Relaxed surfaces of Ni2GeSi (P21/m)

Miller indices refer to the conventional cell with roughly a = 5.3 Å, b = 3.4 Å, c = 5.8 Å, beta = 90.1°. A slab's termination, or an adsorbate's site, needn't be the most stable one. Unless it was free, the lattice is the bulk crystal's, which may come from another functional.

A (001) slab (4 Ge, 8 Ni and 4 Si atoms), relaxed in r2SCAN:
16
Lattice="3.3813 0 0 0 5.2143 0 0 0 24.4127" pbc="T T F"
Ge 0.845 3.551 7.054
Ni 2.536 5.134 7.755
Ni 2.536 2.546 8.345
Si 0.845 0.971 8.827
Si 2.536 4.235 9.823
Ni 0.845 2.652 10.39
Ni 0.845 0.004 11.046
Ge 2.536 1.62 11.7
Ge 0.845 3.587 12.713
Ni 2.536 5.203 13.367
Ni 2.536 2.554 14.023
Si 0.845 0.971 14.59
Si 2.536 4.236 15.585
Ni 0.845 2.66 16.068
Ni 0.845 0.072 16.657
Ge 2.536 1.655 17.359

A (001) slab with H2O added as an adsorbate (8 Ge, 2 H, 16 Ni, 1 O and 8 Si atoms), relaxed in r2SCAN with the first 16 atoms held:
35
Lattice="3.3813 5.2143 0 -3.3813 5.2143 0 0 0 24.4127" pbc="T T F"
Ge 0.845 3.551 5.804
Ge 0.845 8.766 5.804
Ni -0.845 5.134 6.505
Ni 2.536 5.134 6.505
Ni -0.845 2.546 7.095
Ni -0.845 7.761 7.095
Si -2.536 6.185 7.577
Si 0.845 6.185 7.577
Si -0.845 4.235 8.573
Si 2.536 4.235 8.573
Ni 0.845 2.652 9.14
Ni 0.845 7.867 9.14
Ni -2.536 5.218 9.796
Ni 0.845 5.218 9.796
Ge -0.845 1.62 10.45
Ge -0.845 6.834 10.45
Ge 0.845 3.582 11.472
Ge 0.845 8.804 11.459
Ni -0.834 5.204 12.119
Ni 2.525 5.204 12.119
Ni -0.862 2.554 12.771
Ni -0.828 7.768 12.771
Si -2.536 6.177 13.326
Si 0.845 6.164 13.398
Si -0.849 4.253 14.341
Si 2.539 4.253 14.341
Ni 0.845 2.679 14.739
Ni 0.845 7.88 14.845
Ni -2.536 5.313 15.401
Ni 0.845 5.28 15.481
Ge -0.817 1.714 16.117
Ge -0.874 6.929 16.117
O 0.845 4.597 17.527
H 0.081 4.001 17.56
H 1.609 4.001 17.56

A (001) slab with NH3 added as an adsorbate (8 Ge, 3 H, 1 N, 16 Ni and 8 Si atoms), relaxed in r2SCAN with the first 16 atoms held:
36
Lattice="3.3813 5.2143 0 -3.3813 5.2143 0 0 0 24.4127" pbc="T T F"
Ge 0.845 3.551 5.804
Ge 0.845 8.766 5.804
Ni -0.845 5.134 6.505
Ni 2.536 5.134 6.505
Ni -0.845 2.546 7.095
Ni -0.845 7.761 7.095
Si -2.536 6.185 7.577
Si 0.845 6.185 7.577
Si -0.845 4.235 8.573
Si 2.536 4.235 8.573
Ni 0.845 2.652 9.14
Ni 0.845 7.867 9.14
Ni -2.536 5.218 9.796
Ni 0.845 5.218 9.796
Ge -0.845 1.62 10.45
Ge -0.845 6.834 10.45
Ge 0.825 3.579 11.475
Ge 0.865 8.808 11.464
Ni 2.518 5.217 12.093
Ni -0.827 5.198 12.151
Ni -0.83 7.741 12.718
Ni -0.866 2.577 12.844
Si -2.53 6.189 13.318
Si 0.835 6.171 13.425
Si 2.531 4.282 14.196
Si -0.836 4.228 14.481
Ni 1.026 2.662 14.768
Ni 0.625 7.877 14.887
Ni -2.671 5.307 15.39
Ni 1.021 5.273 15.535
Ge -0.827 1.918 15.998
Ge -0.891 6.614 16.175
H 1.903 3.942 17.534
N 1.112 4.579 17.479
H 0.274 4.044 17.694
H 1.228 5.298 18.186

A (001) slab with NH3 added as an adsorbate (8 Ge, 3 H, 1 N, 16 Ni and 8 Si atoms), relaxed in r2SCAN with the first 16 atoms held:
36
Lattice="3.3813 5.2143 0 -3.3813 5.2143 0 0 0 24.4127" pbc="T T F"
Ge 0.845 3.551 5.804
Ge 0.845 8.766 5.804
Ni -0.845 5.134 6.505
Ni 2.536 5.134 6.505
Ni -0.845 2.546 7.095
Ni -0.845 7.761 7.095
Si -2.536 6.185 7.577
Si 0.845 6.185 7.577
Si -0.845 4.235 8.573
Si 2.536 4.235 8.573
Ni 0.845 2.652 9.14
Ni 0.845 7.867 9.14
Ni -2.536 5.218 9.796
Ni 0.845 5.218 9.796
Ge -0.845 1.62 10.45
Ge -0.845 6.834 10.45
Ge 0.848 3.586 11.463
Ge 0.833 8.8 11.463
Ni -0.852 5.227 12.119
Ni 2.53 5.189 12.146
Ni -0.851 2.52 12.743
Ni -0.851 7.802 12.812
Si -2.56 6.188 13.352
Si 0.857 6.188 13.351
Si -0.852 4.24 14.207
Si 2.529 4.207 14.472
Ni 0.669 2.646 14.865
Ni 1.009 7.86 14.865
Ni -2.395 5.277 15.451
Ni 0.69 5.278 15.451
Ge -0.852 7.009 15.966
Ge -0.852 1.343 16.213
H -0.851 8.966 17.684
N -0.851 7.967 17.896
H -1.686 7.735 18.424
H -0.016 7.735 18.424

A (001) slab (8 Ge, 16 Ni and 8 Si atoms), relaxed in r2SCAN with the first 16 atoms held:
32
Lattice="3.3813 5.2143 0 -3.3813 5.2143 0 0 0 24.4127" pbc="T T F"
Ge 0.845 3.551 5.804
Ge 0.845 8.766 5.804
Ni -0.845 5.134 6.505
Ni 2.536 5.134 6.505
Ni -0.845 2.546 7.095
Ni -0.845 7.761 7.095
Si -2.536 6.185 7.577
Si 0.845 6.185 7.577
Si -0.845 4.235 8.573
Si 2.536 4.235 8.573
Ni 0.845 2.652 9.14
Ni 0.845 7.867 9.14
Ni -2.536 5.218 9.796
Ni 0.845 5.218 9.796
Ge -0.845 1.62 10.45
Ge -0.845 6.834 10.45
Ge 0.826 3.587 11.468
Ge 0.865 8.801 11.468
Ni -0.845 5.198 12.146
Ni 2.536 5.221 12.098
Ni -0.845 7.735 12.722
Ni -0.846 2.582 12.853
Si -2.526 6.199 13.353
Si 0.835 6.199 13.354
Si 2.536 4.256 14.191
Si -0.845 4.21 14.499
Ni 1.05 2.65 14.868
Ni 0.64 7.865 14.869
Ni -2.705 5.293 15.418
Ni 1.015 5.293 15.418
Ge -0.845 1.883 16.016
Ge -0.845 6.53 16.165

A (001) slab with H2O added as an adsorbate (8 Ge, 2 H, 16 Ni, 1 O and 8 Si atoms), relaxed in r2SCAN with the first 16 atoms held:
35
Lattice="3.3813 5.2143 0 -3.3813 5.2143 0 0 0 24.4127" pbc="T T F"
Ge 0.845 3.551 5.804
Ge 0.845 8.766 5.804
Ni -0.845 5.134 6.505
Ni 2.536 5.134 6.505
Ni -0.845 2.546 7.095
Ni -0.845 7.761 7.095
Si -2.536 6.185 7.577
Si 0.845 6.185 7.577
Si -0.845 4.235 8.573
Si 2.536 4.235 8.573
Ni 0.845 2.652 9.14
Ni 0.845 7.867 9.14
Ni -2.536 5.218 9.796
Ni 0.845 5.218 9.796
Ge -0.845 1.62 10.45
Ge -0.845 6.834 10.45
Ge 0.82 3.578 11.472
Ge 0.861 8.807 11.466
Ni -0.833 5.196 12.148
Ni 2.513 5.218 12.093
Ni -0.837 7.737 12.718
Ni -0.866 2.575 12.851
Si -2.533 6.189 13.326
Si 0.827 6.179 13.411
Si 2.53 4.279 14.187
Si -0.847 4.225 14.482
Ni 1.036 2.659 14.792
Ni 0.601 7.871 14.898
Ni -2.685 5.302 15.395
Ni 1.013 5.281 15.494
Ge -0.843 1.917 15.976
Ge -0.894 6.588 16.181
H 1.92 3.94 17.448
O 1.165 4.545 17.53
H 0.401 3.955 17.607

A (011) slab (6 Ge, 12 Ni and 6 Si atoms), relaxed in r2SCAN:
24
Lattice="5.2143 0 0 -0.0076 6.6444 0 0 0 21.7692" pbc="T T F"
Ge 1.706 3.955 6.974
Si 0.938 0.637 7.277
Ni 2.62 1.947 7.956
Ni 0.048 5.327 7.972
Ni 0.065 2.573 8.12
Ni 2.531 5.982 8.208
Si 4.244 0.632 8.871
Ge 3.582 3.985 8.863
Ge 1.587 2.482 9.955
Si 0.985 5.79 9.963
Ni 2.655 0.469 10.693
Ni 5.188 3.912 10.796
Ni 0.019 1.012 10.973
Ni 2.551 4.455 11.076
Ge 3.619 2.442 11.814
Si 4.214 5.779 11.806
Ge 1.625 0.939 12.906
Si 0.963 4.292 12.898
Ni 5.142 2.351 13.649
Ni 2.668 5.586 13.561
Ni 2.587 2.976 13.813
Ni 5.151 6.241 13.797
Si 4.269 4.286 14.492
Ge 3.5 0.969 14.796

A (011) slab with H2O added as an adsorbate (12 Ge, 2 H, 24 Ni, 1 O and 12 Si atoms), relaxed in r2SCAN with the first 24 atoms held:
51
Lattice="5.2066 6.6444 0 -5.2219 6.6444 0 0 0 21.7692" pbc="T T F"
Ge 1.706 3.955 5.724
Ge 1.699 10.599 5.724
Si -4.284 7.282 6.027
Si 0.93 7.282 6.027
Ni 0.048 5.327 6.722
Ni -2.602 8.592 6.706
Ni 2.612 8.592 6.706
Ni 0.041 11.972 6.722
Ni 0.065 2.573 6.87
Ni 0.057 9.217 6.87
Ni -2.683 5.982 6.958
Ni 2.531 5.982 6.958
Ge -1.632 3.985 7.613
Si -0.978 7.276 7.621
Si 4.236 7.276 7.621
Ge -1.64 10.629 7.613
Ge 1.587 2.482 8.705
Si -4.23 5.79 8.713
Si 0.985 5.79 8.713
Ge 1.58 9.126 8.705
Ni -2.566 7.113 9.443
Ni 2.648 7.113 9.443
Ni -0.026 3.912 9.546
Ni -0.034 10.557 9.546
Ni 0.02 1.008 9.731
Ni 0.017 7.648 9.731
Ni -2.657 4.454 9.823
Ni 2.546 4.451 9.826
Si 4.206 5.781 10.53
Ge -1.614 9.079 10.543
Ge -1.593 2.446 10.572
Si -1.002 5.776 10.568
Si 0.979 10.927 11.644
Si 0.975 4.291 11.659
Ge -3.568 7.575 11.667
Ge 1.646 7.56 11.659
Ni -0.068 8.97 12.332
Ni -0.054 2.344 12.381
Ni -2.545 5.575 12.351
Ni 2.687 5.581 12.353
Ni -0.068 12.886 12.508
Ni -0.051 6.231 12.552
Ni -2.621 9.604 12.57
Ni 2.589 9.609 12.588
Si -0.938 10.903 13.188
Si -0.93 4.275 13.27
Ge -1.693 7.609 13.562
Ge 3.521 7.611 13.556
H 0.758 11.14 14.888
O -0.144 10.779 14.994
H -0.03 9.828 15.174

A (011) slab with NH3 added as an adsorbate (12 Ge, 3 H, 1 N, 24 Ni and 12 Si atoms), relaxed in r2SCAN with the first 24 atoms held:
52
Lattice="5.2066 6.6444 0 -5.2219 6.6444 0 0 0 21.7692" pbc="T T F"
Ge 1.706 3.955 5.724
Ge 1.699 10.599 5.724
Si -4.284 7.282 6.027
Si 0.93 7.282 6.027
Ni 0.048 5.327 6.722
Ni -2.602 8.592 6.706
Ni 2.612 8.592 6.706
Ni 0.041 11.972 6.722
Ni 0.065 2.573 6.87
Ni 0.057 9.217 6.87
Ni -2.683 5.982 6.958
Ni 2.531 5.982 6.958
Ge -1.632 3.985 7.613
Si -0.978 7.276 7.621
Si 4.236 7.276 7.621
Ge -1.64 10.629 7.613
Ge 1.587 2.482 8.705
Si -4.23 5.79 8.713
Si 0.985 5.79 8.713
Ge 1.58 9.126 8.705
Ni -2.566 7.113 9.443
Ni 2.648 7.113 9.443
Ni -0.026 3.912 9.546
Ni -0.034 10.557 9.546
Ni 0.02 1.009 9.73
Ni 0.018 7.649 9.733
Ni -2.658 4.454 9.822
Ni 2.543 4.451 9.82
Si 4.202 5.781 10.52
Ge -1.613 9.081 10.544
Ge -1.595 2.446 10.57
Si -1.001 5.776 10.565
Si 0.974 4.295 11.658
Ge -3.562 7.579 11.67
Ge 1.65 7.559 11.669
Si 0.973 10.926 11.652
Ni -2.543 5.575 12.338
Ni -0.066 8.972 12.333
Ni -0.055 2.345 12.376
Ni 2.691 5.578 12.35
Ni -0.069 12.892 12.485
Ni -0.056 6.233 12.551
Ni -2.626 9.607 12.564
Ni 2.589 9.607 12.587
Si -0.937 10.897 13.207
Si -0.933 4.275 13.265
Ge -1.689 7.621 13.568
Ge 3.527 7.605 13.563
N -0.274 10.874 15.039
H 0.746 10.904 14.988
H -0.55 10.014 15.51
H -0.602 11.679 15.57

A (011) slab with NH3 added as an adsorbate (12 Ge, 3 H, 1 N, 24 Ni and 12 Si atoms), relaxed in r2SCAN with the first 24 atoms held:
52
Lattice="5.2066 6.6444 0 -5.2219 6.6444 0 0 0 21.7692" pbc="T T F"
Ge 1.706 3.955 5.724
Ge 1.699 10.599 5.724
Si -4.284 7.282 6.027
Si 0.93 7.282 6.027
Ni 0.048 5.327 6.722
Ni -2.602 8.592 6.706
Ni 2.612 8.592 6.706
Ni 0.041 11.972 6.722
Ni 0.065 2.573 6.87
Ni 0.057 9.217 6.87
Ni -2.683 5.982 6.958
Ni 2.531 5.982 6.958
Ge -1.632 3.985 7.613
Si -0.978 7.276 7.621
Si 4.236 7.276 7.621
Ge -1.64 10.629 7.613
Ge 1.587 2.482 8.705
Si -4.23 5.79 8.713
Si 0.985 5.79 8.713
Ge 1.58 9.126 8.705
Ni -2.566 7.113 9.443
Ni 2.648 7.113 9.443
Ni -0.026 3.912 9.546
Ni -0.034 10.557 9.546
Ni 0.006 1.01 9.716
Ni 0.012 7.648 9.744
Ni -2.675 4.443 9.845
Ni 2.546 4.447 9.833
Si -0.992 5.762 10.549
Ge -1.589 2.444 10.585
Si 4.204 5.777 10.57
Ge -1.589 9.099 10.55
Ge -3.637 7.579 11.639
Si 0.941 4.261 11.657
Ge 1.604 7.582 11.656
Si 0.921 10.936 11.662
Ni -2.55 5.574 12.298
Ni 2.64 5.577 12.319
Ni -0.083 2.331 12.439
Ni -0.075 9.025 12.481
Ni -0.036 6.18 12.566
Ni -2.623 9.622 12.556
Ni 2.56 9.62 12.57
Ni -0.09 12.889 12.57
Si -0.957 4.256 13.292
Si -0.974 10.961 13.303
Ge -1.688 7.568 13.36
Ge 3.466 7.603 13.589
H -3.714 7.484 14.962
N -2.729 7.38 15.208
H -2.588 6.454 15.6
H -2.478 8.091 15.888
